Relaxed surfaces of CoTc3 (R-3m)

Miller indices refer to the conventional cell with roughly a = 5.3 Å, c = 19.3 Å. A slab's termination, or an adsorbate's site, needn't be the most stable one. Unless it was free, the lattice is the bulk crystal's, which may come from another functional.

A (0001) slab (6 Co and 18 Tc atoms), relaxed in RPBE with the first 8 atoms held:
24
Lattice="5.3875 0 0 -2.6938 4.6657 0 0 0 25.2336" pbc="T T F"
Co 0 0 11.532
Tc 2.694 0 11.532
Tc -1.347 2.333 11.532
Tc 1.347 2.333 11.532
Tc 1.342 0.775 13.715
Tc 4.045 0.775 13.715
Co 0 3.11 13.702
Tc 2.694 3.116 13.715
Co 0 0 7.302
Tc 2.694 0.013 7.288
Tc 1.358 2.326 7.288
Tc 4.029 2.326 7.288
Tc 0 1.552 9.308
Co 2.694 1.555 9.336
Tc -1.35 3.89 9.308
Tc 1.35 3.89 9.308
Co 0 0 15.885
Tc 2.694 0.009 15.904
Tc 1.355 2.328 15.904
Tc 4.033 2.328 15.904
Tc 1.347 0.778 17.936
Tc 4.041 0.778 17.936
Co 0 3.11 17.939
Tc 2.694 3.111 17.936

A (0001) slab with N added as an adsorbate (6 Co, 1 N and 18 Tc atoms), relaxed in RPBE with the first 16 atoms held:
25
Lattice="5.3875 0 0 -2.6938 4.6657 0 0 0 25.2336" pbc="T T F"
Tc 2.694 0.013 6.038
Tc 1.358 2.326 6.038
Tc 4.029 2.326 6.038
Co 0 0 6.052
Tc 0 1.552 8.058
Co 2.694 1.555 8.086
Tc -1.35 3.89 8.058
Tc 1.35 3.89 8.058
Co 0 0 10.282
Tc 2.694 0 10.282
Tc -1.347 2.333 10.282
Tc 1.347 2.333 10.282
Tc 1.342 0.775 12.465
Tc 4.045 0.775 12.465
Co 0 3.11 12.452
Tc 2.694 3.116 12.465
Tc 2.686 0.001 14.625
Tc -1.344 2.334 14.611
Tc 1.343 2.326 14.625
Co 0.003 0.002 14.656
Tc 4.057 0.747 16.74
Tc 1.372 0.792 16.654
Tc 2.675 3.14 16.74
Co 0.028 3.127 16.753
N -1.275 2.374 17.782

A (0001) slab with N added as an adsorbate (6 Co, 1 N and 18 Tc atoms), relaxed in RPBE with the first 16 atoms held:
25
Lattice="5.3875 0 0 -2.6938 4.6657 0 0 0 25.2336" pbc="T T F"
Tc 1.347 0.778 6.047
Tc 4.041 0.778 6.047
Co 0 3.11 6.045
Tc 2.694 3.111 6.047
Co 0 0 8.098
Tc 2.694 0.009 8.08
Tc 1.355 2.328 8.08
Tc 4.033 2.328 8.08
Tc 1.342 0.775 10.269
Tc 4.045 0.775 10.269
Co 0 3.11 10.282
Tc 2.694 3.116 10.269
Co 0 0 12.452
Tc 2.694 0 12.452
Tc -1.347 2.333 12.452
Tc 1.347 2.333 12.452
Tc 1.349 3.89 14.647
Tc -0.009 1.545 14.662
Co 2.693 1.555 14.662
Tc -1.361 3.885 14.661
Co 0.019 0.011 16.736
Tc -1.34 2.337 16.665
Tc 2.678 0.041 16.758
Tc 1.374 2.299 16.758
N 1.417 3.93 17.794
